Relaxed surfaces of CdO2H4F2 (C2221)

Miller indices refer to the conventional cell with roughly a = 6.3 Å, b = 8.2 Å, c = 6.3 Å. A slab's termination, or an adsorbate's site, needn't be the most stable one. Unless it was free, the lattice is the bulk crystal's, which may come from another functional.

A (111) slab (12 Cd, 24 F, 48 H and 24 O atoms), relaxed in r2SCAN+rVV10 with the first 44 atoms held:
108
Lattice="8.1384 0 0 -1.7306 10.2061 0 0 0 26.1352" pbc="T T F"
H 3.876 0.143 10.936
H 3.01 5.246 10.936
H 7.633 2.784 10.952
H 6.767 7.887 10.952
F 0.967 0.554 11.128
F 4.634 3.062 11.099
F 0.102 5.657 11.128
F 3.769 8.165 11.099
O 6.483 0.408 11.533
H 7.46 0.399 11.484
H 5.305 4.585 11.48
O 5.618 5.511 11.533
H 6.595 5.502 11.484
H 4.44 9.688 11.48
H 1.714 1.99 11.617
H 3.014 2.891 11.61
H 0.849 7.093 11.617
H 2.149 7.995 11.61
O 2.162 2.735 12.065
O 1.297 7.838 12.065
F 3.879 0.268 12.622
F 3.014 5.371 12.622
F 7.485 2.863 12.651
F 6.62 7.966 12.651
Cd 0.96 4.459 12.838
Cd 0.095 9.562 12.838
Cd 5.445 1.877 12.866
Cd 4.579 6.98 12.866
H 0.149 1.59 13.458
H 3.916 4.215 13.463
H -0.717 6.693 13.458
H 3.051 9.318 13.463
O 0.447 0.767 13.897
O 4.583 3.658 13.914
O -0.419 5.871 13.897
O 3.718 8.761 13.914
H 0.584 0.965 14.845
H -0.281 6.068 14.845
H 4.341 3.606 14.861
H 3.476 8.709 14.861
F 5.814 1.376 15.036
F 1.343 3.884 15.008
F 4.948 6.479 15.036
F 0.477 8.987 15.008
H 4.888 1.749 6.925
H 4.023 6.852 6.925
F -0.363 2.352 7.311
O 5.264 2.538 7.322
H 6.275 2.464 7.298
F -1.228 7.455 7.311
O 4.398 7.641 7.322
H 5.41 7.567 7.298
H 0.4 3.772 7.619
H -0.465 8.875 7.619
O 0.94 4.518 7.995
O 0.074 9.622 7.995
H 1.355 4.125 8.778
H 0.49 9.228 8.778
Cd 0.549 1.097 8.861
F 6.227 4.615 8.888
Cd -0.316 6.2 8.861
F 5.362 9.718 8.888
F 2.643 2.139 8.983
Cd 4.293 3.618 8.994
F 1.778 7.242 8.983
Cd 3.428 8.721 8.994
H 3.406 0.851 9.583
H 7.199 3.452 9.582
H 2.54 5.954 9.583
H 6.334 8.555 9.582
O 3.799 0.022 9.959
O -0.296 2.84 10.003
O 2.933 5.125 9.959
O -1.161 7.943 10.003
H 2.862 0.295 15.331
O 3.167 1.227 15.305
H 4.142 1.206 15.341
H 1.996 5.398 15.331
O 2.302 6.33 15.305
H 3.276 6.309 15.341
H 6.605 2.737 15.588
H -0.199 3.611 15.574
H 5.739 7.84 15.588
H -1.065 8.714 15.574
O 7.096 3.443 16.062
O 6.231 8.546 16.062
F 4.155 3.825 16.455
F 3.29 8.928 16.455
Cd 6.72 0.099 16.566
F 0.606 1.04 16.579
Cd 5.855 5.202 16.566
F -0.259 6.143 16.579
Cd 2.276 2.638 16.82
Cd 1.411 7.741 16.82
H 0.632 4.76 17.397
H -0.233 9.863 17.397
O 1.29 4.293 17.944
O 0.425 9.396 17.944
H 1.886 5.046 18.206
H 1.021 10.149 18.206
O 5.866 1.185 18.276
H 4.853 1.311 18.283
F 3.393 1.419 18.281
O 5.001 6.288 18.276
H 3.988 6.414 18.283
F 2.528 6.522 18.281
H 6.265 2.043 18.445
H 5.4 7.146 18.445

A (001) slab (8 Cd, 16 F, 32 H and 16 O atoms), relaxed in r2SCAN+rVV10 with the first 32 atoms held:
72
Lattice="6.2845 0 0 0 8.2258 0 0 0 26.9409" pbc="T T F"
H 5.225 2.751 11.284
H 2.083 6.864 11.284
H 0.962 1.373 11.399
H 4.105 5.486 11.399
O 4.507 2.216 11.68
O 1.365 6.329 11.68
Cd 4.736 0 11.9
Cd 1.594 4.113 11.9
O 1.365 1.896 12.121
O 4.507 6.009 12.121
H 4.105 2.74 12.402
H 0.962 6.853 12.402
H 2.083 1.362 12.516
H 5.225 5.475 12.516
F 3.142 0.423 13.47
F 3.142 3.629 13.47
F 0 4.536 13.47
F 0 7.742 13.47
H 4.202 1.362 14.425
H 1.059 5.475 14.425
H 2.18 2.74 14.539
H 5.322 6.853 14.539
O 4.92 1.896 14.82
O 1.778 6.009 14.82
Cd 1.549 0 15.041
Cd 4.691 4.113 15.041
O 1.778 2.216 15.261
O 4.92 6.329 15.261
H 5.322 1.373 15.542
H 2.18 5.486 15.542
H 1.059 2.751 15.656
H 4.202 6.864 15.656
F 0.445 4.049 7.546
F 5.791 0.152 7.579
H 4.884 1.494 7.892
H 1.276 5.236 7.945
O 4.303 2.284 8.042
H 1.22 2.649 7.985
H 5.146 7.128 8.166
H 3.425 2.012 8.364
O 1.873 5.942 8.353
O 1.646 2.036 8.645
Cd 4.951 4.233 8.783
O 4.872 6.43 8.834
Cd 1.228 7.974 8.828
H 2.3 5.5 9.117
H 4.162 6.853 9.362
H 1.287 2.403 9.473
F 3.201 4.582 10.263
F 3.063 7.799 10.267
F 0.045 3.616 10.401
F 0.062 0.457 10.493
F 3.08 4.57 16.448
F 3.097 7.729 16.54
F 6.226 0.469 16.678
F 0.079 3.686 16.674
H 1.856 6.515 17.468
H 5.265 2.74 17.579
H 0.842 1.387 17.824
O 4.555 2.317 18.107
Cd 1.914 3.861 18.113
Cd 4.476 0.12 18.158
O 1.497 6.149 18.296
O 1.269 1.829 18.588
H 6.002 6.125 18.577
H 4.28 3.015 18.775
O 5.123 6.397 18.899
H 1.866 1.124 18.996
H 4.543 5.606 19.049
H 1.923 6.762 18.956
F 3.636 4.265 19.362
F 2.697 8.162 19.395

A (021) slab (6 Cd, 12 F, 24 H and 12 O atoms), relaxed in r2SCAN+rVV10 with the first 20 atoms held:
54
Lattice="6.2845 0 0 -3.1423 7.5073 0 0 0 24.747" pbc="T T F"
H -0.962 5.962 10.631
H -1.059 3.515 10.675
F 0 0.708 10.971
H -2.083 6.903 11.234
Cd 1.594 2.253 11.478
O 1.778 5.735 11.491
O -1.365 6.279 11.465
H 1.059 5.111 11.721
F 0 3.799 11.984
H 5.225 0.992 12.28
H 2.18 6.052 12.324
F 3.142 3.302 12.742
O 4.507 1.03 12.943
H 4.105 1.921 12.901
Cd -1.594 4.88 13.198
H 0.962 0.332 13.495
O 1.365 1.224 13.453
F 3.142 6.459 13.653
H 2.083 1.261 14.116
H 2.18 3.709 14.072
O -1.235 6.34 6.775
H -2.006 6.884 6.996
H 4.724 0.445 7.143
H -0.474 6.856 7.119
F 3.278 3.032 7.582
O 3.944 0.561 7.695
H 3.692 1.533 7.651
Cd -1.902 4.745 8.272
F 2.916 6.358 8.394
H 2.006 3.096 8.731
H 0.933 4.09 9.347
F -0.042 5.535 9.285
O 1.301 3.187 9.41
Cd 1.456 7.188 9.811
H 4.035 2.607 10.115
O 4.47 3.493 10.061
F 3.22 1.289 10.321
F 0.052 5.899 14.258
H 1.114 4.795 14.543
O 1.753 4.101 14.855
Cd 1.475 7.459 14.959
O 4.8 3.513 15.121
H 4.074 2.831 15.197
F 3.081 1.584 15.367
H -1.724 4.237 15.768
F 0.174 0.63 16.038
Cd 0.64 2.644 16
H -1.828 6.414 16.445
O -1.996 5.527 16.796
O 1.479 6.343 16.914
H 1.003 5.487 17.08
H 2.406 6.155 17.135
H -1.202 5.256 17.299
F 0.229 4.159 17.418

A (011) slab (10 Cd, 20 F, 40 H and 20 O atoms), relaxed in r2SCAN+rVV10 with the first 40 atoms held:
90
Lattice="6.2845 0 0 0 10.3493 0 0 0 28.6814" pbc="T T F"
H 5.225 8.537 11.508
Cd 1.549 1.906 11.845
Cd 1.594 7.08 11.845
H 5.225 5.624 12.182
H 5.322 0.51 12.279
F 0 3.243 12.799
O 4.507 5.439 12.82
F 0 8.369 12.836
O 1.778 0.01 13.015
H 1.059 9.695 13.025
H 0.962 4.598 13.109
H 4.105 6.294 13.077
O 4.92 0.532 13.171
H 4.202 1.197 13.161
F 3.142 2.522 13.35
O 1.365 5.452 13.365
F 3.142 7.649 13.386
H 2.18 0.032 13.906
H 2.083 5.268 14.004
Cd 4.736 3.811 14.341
Cd 4.691 8.986 14.341
H 2.083 2.355 14.678
H 2.18 7.59 14.775
O 1.365 2.17 15.316
F 3.142 5.1 15.332
F 3.142 10.323 15.295
H 4.202 6.426 15.521
O 4.92 7.09 15.51
H 4.105 1.329 15.605
H 0.962 3.025 15.573
O 1.778 7.612 15.667
H 1.059 8.277 15.657
F 0 9.602 15.845
O 4.507 2.183 15.861
F 0 4.38 15.882
H 5.322 7.112 16.402
H 5.225 1.999 16.5
Cd 1.594 0.542 16.837
Cd 1.549 5.717 16.837
H 5.225 9.435 17.174
H 4.12 6.333 7.085
O 4.553 6.684 7.869
H 4.061 7.534 8.094
O 5.211 1.775 8.279
H 4.476 2.453 8.253
F 3.432 3.685 8.393
F 3.357 8.875 8.413
H 5.872 2.174 8.868
Cd 4.554 10.336 9.434
H 2.158 3.502 9.457
Cd 4.559 5.163 9.517
H 2.036 8.695 9.513
O 1.411 3.421 10.104
O 1.317 8.622 10.181
H 1.065 4.311 10.303
H 1.025 9.522 10.422
F 3.179 6.512 10.47
F 3.224 1.302 10.564
H 4.158 2.581 10.672
O 4.819 3.313 10.684
H 4.045 7.859 10.684
F 0.012 0.572 10.819
F 0.024 5.736 10.81
O 4.477 8.711 10.912
H 5.313 3.293 11.528
H 5.313 4.33 17.153
O 4.477 9.261 17.769
F 0.024 1.886 17.871
F 0.012 7.051 17.863
O 4.819 4.31 17.997
H 4.158 5.041 18.009
H 4.045 10.113 17.997
F 3.224 6.32 18.118
F 3.179 1.111 18.211
H 1.025 8.45 18.26
H 1.065 3.311 18.378
O 1.317 9.35 18.5
O 1.411 4.201 18.577
Cd 4.559 2.459 19.165
H 2.158 4.12 19.225
Cd 4.554 7.635 19.248
H 2.036 9.277 19.169
H 5.872 5.448 19.813
F 3.432 3.937 20.288
F 3.357 9.096 20.268
H 4.476 5.17 20.429
O 5.211 5.847 20.402
H 4.061 0.088 20.588
O 4.553 0.938 20.812
H 4.12 1.289 21.597
